Relaxed structures from a DFT study of interstitial O near the interface of amorphous HfO2 on amorphous SiO2

They can include metastable forms and reference structures, such as a clean host or a free molecule. Learned potentials proposed many of the starting structures, and made any amorphous part.

A periodic cell (Hf40O151Si35, charge -1, net moment 1 μB), relaxed in HSE06:
226
Lattice="11 0 0 0 11 0 0 0 24.3671" pbc="T T T"
O 7.006 3.69 0.057
Hf 7.983 7.397 0.093
Hf 3.381 10.845 0.112
Si 7.963 2.378 0.184
O 5.302 10.073 0.268
O 0.71 8.748 0.524
O 1.163 3.292 0.572
O 6.988 1.268 0.924
Hf 4.336 7.645 0.932
O 9.272 2.816 1.078
Hf 10.572 4.654 1.145
O 1.651 0.277 1.167
O 6.252 7.866 1.332
Hf 10.823 10.431 1.345
O 8.992 8.708 1.389
O 8.723 5.819 1.475
Hf 7.221 10.043 1.472
O 3.985 0.871 1.863
O 8.995 0.148 1.96
Hf 2.22 2.079 2.03
O 3.282 9.165 2.002
O 0.663 5.877 2.283
O 4.186 3.37 2.538
O 3.468 6.66 2.479
Hf 5.652 1.942 2.706
O 0.163 1.378 2.859
O 7.371 3.014 2.973
O 0.204 9.145 2.966
O 5.81 10.783 2.96
Hf 9.236 1.869 3.073
O 9.824 4.127 3.221
Hf 7.918 4.972 3.177
Hf 1.694 7.678 3.196
O 7.55 9.15 3.323
O 1.522 3.439 3.403
Hf 9.349 8.296 3.38
Hf 3.71 10.439 3.49
Hf 4.034 5.077 3.68
O 6.004 5.494 3.654
O 2.53 0.992 3.893
Hf 0.418 5.002 4.296
O 8.357 6.67 4.312
O 8.176 0.599 4.36
O 10.94 7.119 4.383
O 2.224 5.969 4.591
O 2.717 8.746 4.553
O 5.366 1.687 4.651
Hf 6.664 10.111 4.847
Hf 1.133 1.981 4.971
O 10.013 2.306 5.149
O 4.668 10.159 5.218
O 3.898 3.882 5.344
O 9.307 9.093 5.302
O 7.666 4.425 5.446
O 6.159 8.185 5.462
O 4.513 6.284 5.589
O 0.3 0.166 5.673
Hf 6.581 6.236 5.654
O 1.284 3.874 5.812
O 10.205 5.297 5.99
Hf 9.214 0.342 6.059
Hf 4.135 8.357 6.142
Hf 9.853 7.301 6.178
Hf 4.469 2.198 6.349
Hf 9.115 3.619 6.543
O 2.443 1.638 6.604
Hf 2.761 5.148 6.579
O 7.317 10.657 6.695
O 8.08 6.78 7.055
O 0.461 8.035 7.14
O 8.404 1.835 7.151
Hf 0.839 10.074 7.207
O 2.781 9.69 7.385
O 4.904 0.552 7.55
O 3.167 7.005 7.461
O 5.934 2.872 7.612
O 9.83 10.318 7.755
O 5.092 8.731 7.915
O 0.043 3.039 8.023
O 3.438 3.679 7.951
O 1.262 5.512 8.04
O 5.842 5.759 8.121
Hf 6.795 0.967 8.224
O 8.851 4.27 8.445
Hf 1.853 2.234 8.49
O 0.912 0.446 8.678
Hf 1.688 7.417 8.793
Hf 7.81 6.017 8.938
Hf 4.042 10.32 8.952
Hf 5.137 3.998 9.246
Hf 10.84 4.622 9.239
O 9.795 6.476 9.32
Hf 4.929 7.353 9.351
O 3.338 1.254 9.515
O 0.435 8.933 9.605
O 6.124 10.432 9.599
O 8.445 1.099 9.653
O 3.209 8.464 9.687
Hf 10.127 10.784 9.723
O 6.96 7.578 9.832
O 3.831 5.767 9.945
O 5.98 2.186 10.069
O 6.923 4.588 10.185
O 1.408 3.538 10.287
O 1.101 6.279 10.512
Hf 7.983 2.865 10.613
O 9.081 9.266 10.663
O 9.848 3.669 10.889
Hf 10.428 7.67 10.919
O 4.008 3.621 11.018
Hf 7.076 9.345 10.999
O 10.851 0.9 11.132
O 5.154 8.321 11.314
O 3.918 10.565 11.271
Hf 4.21 1.651 11.387
Hf 2.615 5.059 11.442
Hf 0.298 2.608 11.886
O 9.008 6.654 11.966
Si 4.203 9.292 12.218
O 7.343 10.862 12.207
O 2.385 1.866 12.349
O 7.852 2.398 12.478
O 0.368 7.934 12.607
O 5.428 1.543 12.919
O 1.037 4.345 12.975
O 3.508 5.895 13.003
O 7.286 8.22 13.032
O 2.947 8.692 13.035
Si 6.985 1.159 13.085
Si 8.423 7.077 13.38
O 5.219 9.732 13.436
Si 1.852 1.417 13.845
O 0.335 1.919 13.777
O 1.949 10.844 14.009
Si 0.079 7.625 14.15
O 7.737 5.88 14.213
Si 6.173 8.673 14.182
O 9.656 4.158 14.282
Si 0.253 4.567 14.421
Si 4.34 6.037 14.369
O 5.373 7.305 14.428
O 9.481 7.825 14.361
Si 2.326 9.351 14.393
O 7.381 0.905 14.635
O 5.089 4.612 14.604
O 0.432 6.147 14.646
O 2.806 2.138 14.908
O 1.013 8.633 14.982
Si 8.425 4.762 15.168
O 7.025 9.389 15.357
O 3.42 9.343 15.578
O 3.479 6.281 15.737
O 7.234 3.816 15.763
O 0.727 3.899 15.813
Si 7.638 10.857 15.815
Si 5.616 3.911 15.971
O 4.952 2.459 16.278
O 9.2 10.933 16.271
Si 3.404 2.004 16.398
O 9.165 5.438 16.43
O 0.31 1.464 16.844
O 3.108 0.529 16.953
Si 0.905 2.97 17.116
Si 3.377 9.956 17.07
O 6.854 0.27 17.163
O 5.072 4.822 17.213
Si 4.199 6.199 17.193
O 2.507 2.942 17.369
Si 10.022 0.681 17.46
O 5.301 7.351 17.456
O 4.781 9.848 17.77
Si 8.94 5.732 17.992
O 2.373 9.08 17.975
O 7.595 6.529 18.181
O 9.177 1.833 18.251
O 3.08 6.474 18.325
Si 6.177 10.354 18.292
O 0.178 3.492 18.472
O 10.176 6.595 18.534
Si 6.43 7.5 18.605
O 7.019 9.005 18.581
O 10.421 10.599 18.596
O 8.735 4.355 18.793
Si 2.612 7.872 19.04
Si 9.712 3.122 19.084
O 5.954 0.17 19.648
O 1.235 7.581 19.755
Si 10.69 7.249 19.911
O 5.899 7.081 20.072
Si 9.923 10.236 20.102
O 3.67 8.362 20.167
O 9.93 8.635 20.254
O 8.432 10.765 20.362
O 9.684 2.897 20.696
Si 7.057 0.489 20.771
O 7.232 2.083 20.784
O 10.482 6.185 21.112
Si 4.724 7.544 21.095
O 10.886 10.983 21.162
Si 8.352 2.87 21.632
O 3.911 6.272 21.671
O 7.761 4.325 21.976
O 6.591 0.014 22.221
O 5.414 8.438 22.259
O 4.309 10.665 22.529
Si 0.411 0.367 22.635
O 1.025 1.888 22.61
O 1.045 7.514 22.635
O 5.158 4.233 22.678
Si 10.667 6.606 22.673
O 2.556 4.171 22.792
Si 3.853 5.181 22.877
O 1.655 10.28 22.919
O 8.543 2.089 23.049
Si 6.656 4.625 23.133
O 9.42 7.47 23.139
Si 5.886 9.803 23.053
Si 1.953 2.86 23.53
O 6.763 6.152 23.529
Si 1.56 8.719 23.552
O 10.771 5.352 23.695
O 10.409 0.099 23.84
O 7.336 9.278 23.816
O 3.149 8.682 23.895
O 3.11 1.921 24.177
O 3.921 5.991 24.262

A periodic cell (Hf40O151Si35, charge -2), relaxed in HSE06:
226
Lattice="11 0 0 0 11 0 0 0 24.3671" pbc="T T T"
Si 8.063 2.432 0.153
Hf 7.768 7.338 0.242
O 0.603 9.01 0.471
O 1.12 3.451 0.558
O 7.148 1.265 0.84
O 9.319 2.9 1.091
Hf 4.14 7.726 1.094
Hf 10.55 4.793 1.186
O 4.76 9.844 1.178
O 2.053 0.201 1.435
O 6.044 7.441 1.364
O 8.645 5.864 1.523
O 8.715 8.705 1.475
Hf 0.04 10.632 1.514
O 4.23 1.235 1.63
Hf 7.267 10.252 1.574
O 9.11 0.165 2.037
Hf 2.379 2.278 1.962
O 0.596 5.954 2.383
O 2.897 8.892 2.527
O 4.146 3.499 2.602
O 3.304 6.555 2.556
O 0.248 1.434 2.799
Hf 5.661 2.135 2.87
O 7.412 3.077 2.947
O 5.916 0.1 2.987
O 0.095 9.136 2.982
Hf 3.777 10.594 2.964
Hf 9.278 1.95 3.093
O 9.781 4.198 3.241
Hf 7.872 5.043 3.255
O 1.535 3.539 3.384
Hf 9.245 8.361 3.417
O 7.434 9.291 3.43
Hf 1.588 7.693 3.468
O 5.952 5.479 3.743
O 2.749 1.2 3.776
Hf 3.962 5.154 3.781
O 8.183 0.697 4.359
Hf 0.361 4.984 4.371
O 8.214 6.764 4.365
O 10.74 7.069 4.433
O 5.481 1.723 4.816
O 2.127 5.974 4.751
O 4.426 10.011 4.811
Hf 1.235 1.999 4.888
Hf 6.471 10.274 4.874
O 10.059 2.389 5.091
O 2.083 8.677 5.201
O 9.379 9.128 5.322
O 3.895 3.907 5.428
O 0.308 0.219 5.465
O 7.649 4.468 5.461
O 6.09 8.296 5.527
O 4.437 6.383 5.587
Hf 6.51 6.35 5.677
O 1.271 3.837 5.847
Hf 9.251 0.308 6.001
O 10.178 5.29 6.1
Hf 9.783 7.303 6.241
Hf 4.016 8.418 6.156
Hf 4.453 2.225 6.438
Hf 9.072 3.596 6.527
O 2.458 1.609 6.562
Hf 2.722 5.127 6.663
Hf 0.979 9.86 6.742
O 7.332 10.637 6.67
O 8.435 1.787 7.115
O 8.011 6.792 7.097
O 0.399 7.935 7.248
O 2.83 9.701 7.415
O 4.918 0.487 7.493
O 3.175 6.977 7.559
O 9.946 10.2 7.595
O 5.959 2.834 7.688
O 5.063 8.711 7.913
O 0.021 2.966 8.046
O 3.424 3.608 7.989
O 1.256 5.473 8.107
O 5.794 5.71 8.129
Hf 6.824 0.918 8.198
O 0.997 0.246 8.38
Hf 1.785 2.066 8.467
O 8.809 4.191 8.458
Hf 7.77 5.948 8.947
Hf 1.668 7.393 8.862
Hf 4.036 10.304 8.975
Hf 10.819 4.556 9.233
Hf 5.108 3.958 9.284
Hf 4.885 7.319 9.322
O 9.746 6.402 9.352
O 3.34 1.217 9.525
Hf 10.278 10.631 9.522
O 8.451 1.03 9.6
O 6.126 10.4 9.572
O 3.193 8.467 9.721
O 0.443 8.877 9.715
O 6.926 7.513 9.829
O 3.799 5.733 9.963
O 5.964 2.128 10.113
O 6.903 4.532 10.202
O 1.411 3.519 10.279
Hf 7.993 2.79 10.546
O 1.071 6.266 10.571
O 9.069 9.216 10.56
O 0.059 0.932 10.769
O 9.843 3.61 10.883
Hf 10.378 7.621 10.941
Hf 7.087 9.306 10.938
O 4.01 3.583 11.05
O 5.155 8.293 11.303
O 3.93 10.543 11.29
Hf 4.252 1.617 11.402
Hf 2.583 5.003 11.429
Hf 0.307 2.53 11.806
O 9.024 6.584 12.049
Si 4.202 9.249 12.208
O 7.331 10.776 12.202
O 2.403 1.826 12.336
O 7.918 2.302 12.418
O 0.28 8.081 12.613
O 5.476 1.51 12.944
O 1.013 4.274 12.932
O 3.495 5.842 12.983
O 7.268 8.163 13.02
O 2.942 8.63 13.015
Si 7.031 1.099 13.058
Si 8.408 7.052 13.431
O 5.194 9.689 13.449
O 0.296 1.791 13.676
Si 1.832 1.359 13.802
O 1.962 10.791 13.982
Si 0.03 7.666 14.132
Si 6.161 8.628 14.163
O 9.642 4.112 14.28
Si 0.23 4.568 14.35
O 7.734 5.866 14.288
Si 4.333 5.986 14.333
O 5.355 7.261 14.418
O 9.441 7.841 14.414
Si 2.322 9.296 14.368
O 0.383 6.154 14.506
O 7.497 0.847 14.595
O 5.103 4.571 14.578
O 2.749 2.102 14.887
O 1.013 8.599 14.998
Si 8.435 4.72 15.193
O 7.039 9.336 15.33
O 3.41 9.299 15.558
O 0.775 3.972 15.746
O 3.437 6.205 15.682
O 7.233 3.781 15.787
Si 7.678 10.795 15.782
Si 5.606 3.868 15.95
O 4.92 2.419 16.244
O 9.224 10.835 16.325
Si 3.367 1.969 16.367
O 9.233 5.37 16.44
O 0.296 1.546 16.661
O 3.051 0.496 16.93
Si 0.901 3.021 17.034
Si 3.321 9.918 17.042
O 6.812 0.237 17.067
Si 4.149 6.142 17.137
O 5.046 4.782 17.186
O 2.494 2.936 17.335
Si 10.093 0.725 17.38
O 5.215 7.331 17.377
O 4.719 9.828 17.757
O 2.31 9.018 17.923
Si 8.909 5.736 17.971
O 7.521 6.485 17.992
O 9.181 1.891 18.07
Si 6.147 10.313 18.192
O 3.025 6.401 18.263
O 0.153 3.519 18.397
Si 6.384 7.461 18.484
O 6.987 8.957 18.462
O 10.064 6.647 18.595
O 10.77 10.822 18.558
O 8.694 4.373 18.79
Si 9.68 3.13 18.99
Si 2.563 7.8 18.976
O 5.981 0.13 19.557
O 1.223 7.459 19.737
O 8.597 10.953 19.774
Si 10.65 7.319 19.938
O 5.889 7.033 19.959
Si 10.086 10.395 19.978
O 3.652 8.32 20.056
O 10.051 8.804 20.138
Si 7.239 0.317 20.537
O 9.602 2.829 20.585
O 7.19 1.857 20.937
Si 4.712 7.505 20.976
O 10.326 6.401 21.22
O 10.758 0.093 21.273
Si 8.318 2.798 21.59
O 3.913 6.253 21.577
O 7.234 10.274 21.737
O 7.607 4.214 21.825
O 5.354 8.444 22.113
O 0.949 2.119 22.492
O 0.901 7.816 22.62
Si 0.42 0.58 22.671
Si 6.105 9.737 22.735
O 2.47 4.332 22.755
O 5.062 4.274 22.789
Si 10.523 6.893 22.774
Si 3.795 5.293 22.885
O 1.722 10.529 22.88
O 8.683 2.15 23.03
O 5.04 10.915 22.959
Si 6.618 4.61 23.061
O 6.821 6.148 23.338
O 9.241 7.684 23.267
Si 1.849 3.041 23.487
Si 1.519 8.969 23.556
O 10.724 5.634 23.788
O 10.622 0.419 24.034
O 3.081 8.885 23.974
O 2.963 2.051 24.115
O 6.946 9.325 24.064
O 3.775 6.189 24.201
Hf 3.606 0.018 24.285
O 7.06 3.703 24.346

A periodic cell (Hf40O151Si35, charge -2), relaxed in HSE06:
226
Lattice="11 0 0 0 11 0 0 0 24.3671" pbc="T T T"
Si 8.071 2.438 0.155
Hf 7.774 7.346 0.245
O 0.609 9.018 0.475
O 1.127 3.459 0.562
O 7.157 1.27 0.84
O 9.326 2.906 1.094
Hf 4.146 7.734 1.097
Hf 10.556 4.801 1.189
O 4.766 9.852 1.181
O 2.06 0.209 1.438
O 6.049 7.449 1.368
O 8.65 5.87 1.525
O 8.721 8.712 1.478
Hf 0.047 10.64 1.518
O 4.237 1.244 1.633
Hf 7.273 10.259 1.577
O 9.117 0.173 2.041
Hf 2.385 2.286 1.966
O 0.601 5.962 2.386
O 2.903 8.9 2.53
O 4.152 3.508 2.605
O 3.309 6.563 2.559
O 0.255 1.442 2.803
Hf 5.666 2.144 2.874
O 7.418 3.084 2.949
O 5.923 0.109 2.99
O 0.101 9.144 2.985
Hf 3.783 10.602 2.967
Hf 9.284 1.958 3.097
O 9.786 4.206 3.244
Hf 7.877 5.05 3.257
O 1.541 3.547 3.388
Hf 9.251 8.37 3.42
O 7.44 9.3 3.434
Hf 1.594 7.701 3.472
O 5.957 5.487 3.745
O 2.756 1.208 3.779
Hf 3.967 5.162 3.784
O 8.189 0.705 4.363
Hf 0.367 4.991 4.375
O 8.22 6.772 4.367
O 10.746 7.078 4.436
O 5.488 1.731 4.82
O 2.133 5.983 4.754
O 4.433 10.02 4.814
Hf 1.242 2.007 4.891
Hf 6.478 10.283 4.877
O 10.065 2.398 5.094
O 2.089 8.685 5.204
O 9.386 9.136 5.325
O 3.901 3.915 5.431
O 0.314 0.227 5.468
O 7.654 4.476 5.462
O 6.096 8.304 5.531
O 4.444 6.391 5.59
Hf 6.516 6.359 5.679
O 1.277 3.845 5.85
Hf 9.257 0.316 6.005
O 10.183 5.298 6.103
Hf 9.789 7.311 6.244
Hf 4.022 8.427 6.159
Hf 4.459 2.233 6.442
Hf 9.077 3.604 6.529
O 2.464 1.617 6.565
Hf 2.728 5.135 6.666
Hf 0.985 9.868 6.745
O 7.338 10.645 6.674
O 8.441 1.795 7.119
O 8.017 6.799 7.099
O 0.405 7.943 7.252
O 2.836 9.709 7.418
O 4.925 0.495 7.496
O 3.181 6.985 7.562
O 9.953 10.208 7.599
O 5.965 2.842 7.691
O 5.069 8.719 7.916
O 0.028 2.973 8.05
O 3.43 3.616 7.992
O 1.262 5.481 8.11
O 5.8 5.717 8.132
Hf 6.83 0.926 8.201
O 1.003 0.253 8.383
Hf 1.791 2.073 8.471
O 8.815 4.199 8.46
Hf 1.674 7.4 8.866
Hf 7.776 5.956 8.95
Hf 4.042 10.312 8.978
Hf 10.825 4.564 9.236
Hf 5.115 3.966 9.287
Hf 4.891 7.327 9.325
O 9.752 6.41 9.355
O 3.346 1.225 9.529
Hf 10.284 10.638 9.525
O 8.457 1.037 9.603
O 6.132 10.408 9.576
O 3.199 8.475 9.724
O 0.449 8.884 9.718
O 6.932 7.521 9.833
O 3.804 5.741 9.966
O 5.97 2.136 10.116
O 6.909 4.539 10.205
O 1.417 3.527 10.281
Hf 7.999 2.797 10.55
O 1.077 6.274 10.575
O 9.075 9.224 10.563
O 0.065 0.939 10.773
O 9.849 3.618 10.886
Hf 10.384 7.628 10.944
Hf 7.093 9.313 10.941
O 4.016 3.591 11.053
O 5.162 8.3 11.306
O 3.936 10.55 11.293
Hf 4.258 1.625 11.405
Hf 2.589 5.01 11.432
Hf 0.313 2.537 11.809
O 9.031 6.591 12.053
Si 4.209 9.257 12.211
O 7.337 10.784 12.205
O 2.409 1.834 12.34
O 7.924 2.309 12.422
O 0.285 8.09 12.616
O 5.481 1.517 12.948
O 1.02 4.282 12.935
O 3.502 5.85 12.985
O 7.275 8.17 13.024
O 2.948 8.638 13.019
Si 7.037 1.107 13.061
Si 8.415 7.06 13.435
O 5.2 9.697 13.453
O 0.302 1.799 13.68
Si 1.839 1.367 13.805
O 1.968 10.799 13.986
Si 0.036 7.675 14.135
Si 6.167 8.636 14.167
O 9.648 4.119 14.282
O 7.74 5.874 14.293
Si 4.339 5.994 14.336
Si 0.236 4.576 14.352
O 5.362 7.268 14.421
O 9.447 7.85 14.417
Si 2.328 9.304 14.371
O 0.389 6.163 14.507
O 7.503 0.854 14.598
O 5.109 4.579 14.581
O 2.756 2.109 14.891
O 1.02 8.606 15.001
Si 8.441 4.727 15.196
O 7.045 9.344 15.334
O 3.417 9.308 15.562
O 0.783 3.981 15.748
O 3.442 6.212 15.684
O 7.239 3.789 15.79
Si 7.684 10.803 15.786
Si 5.612 3.875 15.953
O 4.926 2.427 16.247
O 9.229 10.844 16.329
Si 3.372 1.977 16.37
O 9.241 5.376 16.443
O 0.301 1.556 16.663
O 3.056 0.504 16.933
Si 0.907 3.03 17.036
Si 3.326 9.926 17.046
O 6.816 0.245 17.07
Si 4.154 6.149 17.139
O 5.053 4.791 17.188
O 2.499 2.944 17.338
Si 10.098 0.734 17.383
O 5.218 7.34 17.379
O 4.723 9.837 17.763
O 2.315 9.025 17.926
Si 8.913 5.745 17.973
O 7.524 6.493 17.988
O 9.187 1.901 18.074
Si 6.153 10.321 18.197
O 3.03 6.408 18.264
O 0.159 3.53 18.398
Si 6.389 7.469 18.485
O 6.992 8.965 18.465
O 10.066 6.658 18.599
O 10.777 10.832 18.562
O 8.698 4.383 18.794
Si 9.685 3.14 18.992
Si 2.569 7.807 18.978
O 5.988 0.138 19.561
O 1.228 7.464 19.739
O 8.603 10.96 19.776
Si 10.656 7.327 19.941
O 5.896 7.039 19.96
Si 10.093 10.404 19.981
O 3.658 8.326 20.058
O 10.06 8.813 20.143
Si 7.247 0.325 20.54
O 9.609 2.839 20.587
O 7.198 1.866 20.94
Si 4.72 7.512 20.977
O 10.331 6.41 21.223
O 10.763 0.103 21.276
Si 8.326 2.807 21.593
O 3.921 6.26 21.58
O 7.241 10.284 21.742
O 7.612 4.223 21.828
O 5.361 8.452 22.113
O 0.955 2.127 22.495
O 0.907 7.824 22.623
Si 0.426 0.589 22.674
Si 6.112 9.744 22.737
O 2.477 4.341 22.758
O 5.068 4.281 22.794
Si 10.529 6.901 22.778
Si 3.802 5.301 22.888
O 1.728 10.537 22.883
O 8.692 2.159 23.032
O 5.045 10.922 22.962
Si 6.624 4.617 23.065
O 6.826 6.155 23.342
O 9.247 7.692 23.27
Si 1.855 3.049 23.49
Si 1.525 8.977 23.559
O 10.73 5.641 23.791
O 10.629 0.427 24.037
O 3.087 8.893 23.977
O 2.969 2.059 24.118
O 6.952 9.332 24.067
O 3.782 6.198 24.204
Hf 3.612 0.027 24.288
O 7.067 3.71 24.349

A periodic cell (Hf40O151Si35, charge +2), relaxed in HSE06:
226
Lattice="11 0 0 0 11 0 0 0 24.3671" pbc="T T T"
Si 8.134 2.177 0.126
Hf 3.395 0.056 0.16
O 5.408 5.314 0.295
Hf 7.939 7.273 0.347
O 1.265 3.335 0.533
O 7.17 1.042 0.795
Hf 4.216 7.811 0.855
O 1.035 8.733 0.944
O 9.335 2.712 1.097
O 1.73 0.51 1.198
Hf 10.53 4.603 1.172
O 6.17 7.877 1.172
O 8.991 8.55 1.43
O 8.612 5.689 1.508
Hf 7.369 10.092 1.524
Hf 10.989 10.568 1.58
O 3.519 9.469 1.713
O 4.085 1.032 1.805
O 9.08 0.054 2.078
Hf 2.35 2.292 2.115
O 0.576 5.886 2.263
O 3.392 6.746 2.321
O 4.143 3.467 2.546
Hf 5.655 2.008 2.804
O 7.387 3.002 2.938
O 5.859 10.852 2.921
O 0.138 1.29 2.958
Hf 1.532 7.68 3.105
O 0.142 9.245 3.132
Hf 9.232 1.875 3.175
O 9.81 4.096 3.242
O 7.483 9.114 3.319
O 1.432 3.474 3.385
Hf 7.898 4.956 3.374
Hf 9.313 8.351 3.495
Hf 3.741 10.503 3.468
Hf 4.009 5.218 3.713
O 5.992 5.532 3.702
O 2.577 1.08 3.867
Hf 0.372 5.029 4.327
O 2.789 8.8 4.271
O 8.149 0.604 4.383
O 8.38 6.705 4.369
O 10.908 7.148 4.383
O 2.178 6.023 4.519
O 5.318 1.751 4.669
Hf 6.66 10.092 4.892
Hf 1.114 1.959 5.013
O 9.997 2.31 5.175
O 4.667 10.201 5.186
O 3.86 3.936 5.295
O 9.219 9.13 5.37
O 7.683 4.453 5.478
O 6.123 8.179 5.489
O 4.442 6.334 5.561
O 0.282 0.174 5.747
O 1.26 3.896 5.785
Hf 6.517 6.24 5.813
O 10.187 5.327 6.018
Hf 9.185 0.341 6.117
Hf 4.077 8.41 6.128
Hf 9.827 7.309 6.24
Hf 4.414 2.272 6.399
O 2.403 1.682 6.622
Hf 9.155 3.615 6.646
Hf 2.722 5.176 6.585
O 7.276 10.68 6.712
O 8.065 6.832 7.094
O 0.454 8.054 7.126
O 8.362 1.859 7.157
O 2.756 9.751 7.317
Hf 0.795 10.089 7.319
O 3.101 7.053 7.406
O 4.873 0.601 7.523
O 5.906 2.928 7.607
O 9.771 10.349 7.8
O 3.422 3.714 7.912
O 5.049 8.76 7.87
O 10.979 3.099 7.982
O 1.25 5.512 8.035
O 5.859 5.815 8.015
Hf 6.746 1.02 8.248
Hf 1.807 2.273 8.534
O 8.8 4.288 8.509
O 0.849 0.518 8.733
Hf 1.664 7.419 8.796
Hf 4.02 10.363 8.939
Hf 7.806 6.081 8.982
Hf 5.111 4.04 9.253
Hf 10.818 4.662 9.273
O 9.804 6.527 9.265
Hf 4.899 7.401 9.34
O 3.321 1.293 9.493
O 0.433 8.969 9.549
O 3.183 8.504 9.639
O 6.073 10.472 9.581
O 8.418 1.176 9.654
O 6.923 7.638 9.803
Hf 10.045 10.864 9.773
O 3.82 5.795 9.891
O 5.964 2.239 10.048
O 6.857 4.673 10.187
O 1.375 3.54 10.263
O 1.077 6.287 10.5
Hf 7.962 2.954 10.606
O 9.053 9.294 10.651
O 9.841 3.713 10.902
Hf 10.423 7.728 10.904
O 3.979 3.646 10.992
Hf 7.04 9.381 11.009
O 10.806 0.917 11.194
O 5.113 8.351 11.282
O 3.887 10.594 11.26
Hf 4.191 1.673 11.4
Hf 2.601 5.08 11.451
Hf 0.274 2.629 11.926
O 9.01 6.665 11.9
O 7.359 10.931 12.137
Si 4.185 9.324 12.215
O 2.373 1.894 12.344
O 7.836 2.473 12.458
O 0.375 7.989 12.57
O 5.435 1.565 12.903
O 1.075 4.375 12.942
O 3.526 5.919 12.965
O 7.291 8.226 12.964
Si 7.003 1.204 13.053
O 2.958 8.715 13.061
Si 8.434 7.084 13.328
O 5.254 9.756 13.39
O 0.352 1.948 13.802
Si 1.872 1.446 13.858
O 1.993 10.877 14.02
Si 0.087 7.668 14.117
Si 6.195 8.68 14.137
O 9.695 4.185 14.216
O 7.766 5.892 14.177
Si 4.359 6.053 14.335
O 9.485 7.845 14.301
Si 0.283 4.609 14.393
O 5.388 7.322 14.375
Si 2.333 9.379 14.418
O 7.475 0.908 14.568
O 5.108 4.631 14.573
O 0.462 6.189 14.596
O 2.837 2.175 14.9
O 0.997 8.679 14.969
Si 8.462 4.769 15.123
O 7.08 9.379 15.291
O 3.408 9.349 15.623
O 7.266 3.838 15.727
O 3.496 6.307 15.699
Si 7.673 10.852 15.75
O 0.763 3.928 15.771
Si 5.648 3.944 15.944
O 4.977 2.503 16.278
O 9.201 10.907 16.318
Si 3.432 2.042 16.393
O 9.243 5.404 16.387
O 0.31 1.486 16.834
O 6.773 0.277 17.012
O 3.139 0.566 16.953
Si 0.921 2.995 17.071
Si 4.253 6.255 17.134
Si 3.358 9.991 17.103
O 5.122 4.877 17.184
O 5.383 7.403 17.321
O 2.516 2.968 17.36
Si 10.029 0.706 17.467
Si 9.027 5.757 17.936
O 4.735 9.854 17.867
O 2.34 9.137 18.035
O 7.747 6.671 18.055
O 9.145 1.871 18.205
Si 6.172 10.407 18.204
O 3.166 6.554 18.298
O 0.169 3.543 18.406
O 10.303 6.542 18.521
Si 6.511 7.55 18.463
O 7.03 9.079 18.559
O 10.453 10.7 18.675
O 8.732 4.415 18.788
Si 9.71 3.164 19.001
Si 2.637 7.904 19.047
O 6.082 0.339 19.497
O 5.951 7.012 19.896
Si 10.75 7.223 19.904
O 1.314 7.542 19.851
Si 9.985 10.21 20.145
O 3.724 8.357 20.19
O 9.952 8.603 20.187
O 8.512 10.764 20.505
O 9.752 2.876 20.615
Si 7.084 0.455 20.726
Si 4.817 7.453 20.944
O 7.258 2.034 20.976
O 10.48 6.191 21.133
O 10.989 10.788 21.293
O 4.015 6.137 21.509
Si 8.513 2.795 21.625
O 7.882 4.266 22.012
O 6.339 10.802 21.997
O 5.587 8.212 22.167
O 5.184 3.975 22.419
Si 3.897 4.94 22.538
O 2.515 4.126 22.64
O 1.017 1.758 22.699
Si 10.327 6.594 22.688
Si 0.472 0.206 22.76
O 0.354 7.854 22.896
Si 6.124 9.538 22.938
O 8.832 2.017 23.022
Si 6.651 4.241 23.024
O 8.817 7.046 22.999
O 1.806 10.181 23.167
Si 1.96 2.819 23.482
O 2.921 7.912 23.701
O 10.647 5.404 23.756
O 6.455 5.763 23.773
Si 1.476 8.585 23.758
O 3.267 1.983 23.948
O 7.419 9.303 23.884
O 4.941 9.892 23.999
O 10.507 10.886 23.988
O 4.205 5.73 24.093
O 6.991 3.33 24.284
